Relaxed point defects in Fe2GeSi (P4/mmm)

Each is one defect in a periodic cell, named by the atoms that it adds and removes. Nearby atoms may have rearranged, and its site needn't be the most stable one. Unless it was free, the lattice is the bulk crystal's, which may come from another functional.

One interstitial N atom (Fe32Ge16NSi16, net moment 2.6 μB), relaxed in PBEsol with the lattice free:
65
Lattice="-5.632 -5.6019 -5.6156 -5.632 -5.6019 5.6156 -5.632 5.6019 5.6156" pbc="T T T"
Si -7.38 -4.21 -2.813
N -5.63 -4.21 -2.813
Fe -8.483 -5.625 -1.449
Fe -8.483 -2.795 -1.449
Fe -5.63 -2.727 -1.45
Ge -9.862 -7.017 0.006
Ge -9.864 -4.21 0.007
Ge -7.045 -4.21 -0.008
Ge -9.862 -1.403 0.006
Ge -7.03 -1.415 -0.016
Ge -4.23 -1.415 -0.016
Fe -11.262 -8.329 1.439
Fe -8.436 -5.607 1.447
Fe -8.436 -2.813 1.447
Fe -11.262 -0.091 1.439
Fe -8.409 -0.023 1.439
Fe -5.63 -0.017 1.446
Fe -2.85 -0.023 1.439
Fe -11.262 -5.593 1.455
Fe -11.262 -2.827 1.455
Fe -5.63 -2.818 1.453
Si -12.708 -6.974 2.803
Si -9.816 -6.974 2.803
Si -12.672 -4.21 2.803
Si -9.851 -4.21 2.803
Si -7.029 -4.21 2.803
Si -12.708 -1.446 2.803
Si -9.816 -1.446 2.803
Si -7.021 -1.427 2.803
Si -4.239 -1.427 2.803
Si -9.512 1.392 2.803
Si -6.966 1.392 2.803
Si -4.293 1.392 2.803
Fe -14.087 -5.607 4.159
Fe -11.262 -5.593 4.151
Fe -8.436 -5.607 4.159
Fe -14.087 -2.813 4.159
Fe -11.262 -2.827 4.151
Fe -8.436 -2.813 4.159
Fe -5.63 -2.818 4.152
Fe -11.262 -0.091 4.166
Fe -8.409 -0.023 4.166
Fe -5.63 -0.017 4.159
Fe -8.409 2.806 4.166
Fe -5.63 2.801 4.159
Ge -15.478 -4.21 5.613
Ge -12.659 -4.21 5.599
Ge -9.864 -4.21 5.599
Ge -7.045 -4.21 5.613
Ge -12.662 -1.403 5.599
Ge -9.862 -1.403 5.599
Ge -7.03 -1.415 5.622
Ge -9.846 1.392 5.608
Ge -7.027 1.392 5.622
Ge -7.03 4.199 5.622
Fe -14.041 -2.795 7.055
Fe -11.262 -2.801 7.062
Fe -8.483 -2.795 7.055
Fe -11.262 0 7.069
Fe -8.455 -0.005 7.062
Fe -8.455 2.789 7.062
Si -12.653 -1.392 8.418
Si -9.871 -1.392 8.418
Si -9.862 1.392 8.418
Fe -11.262 0 9.768
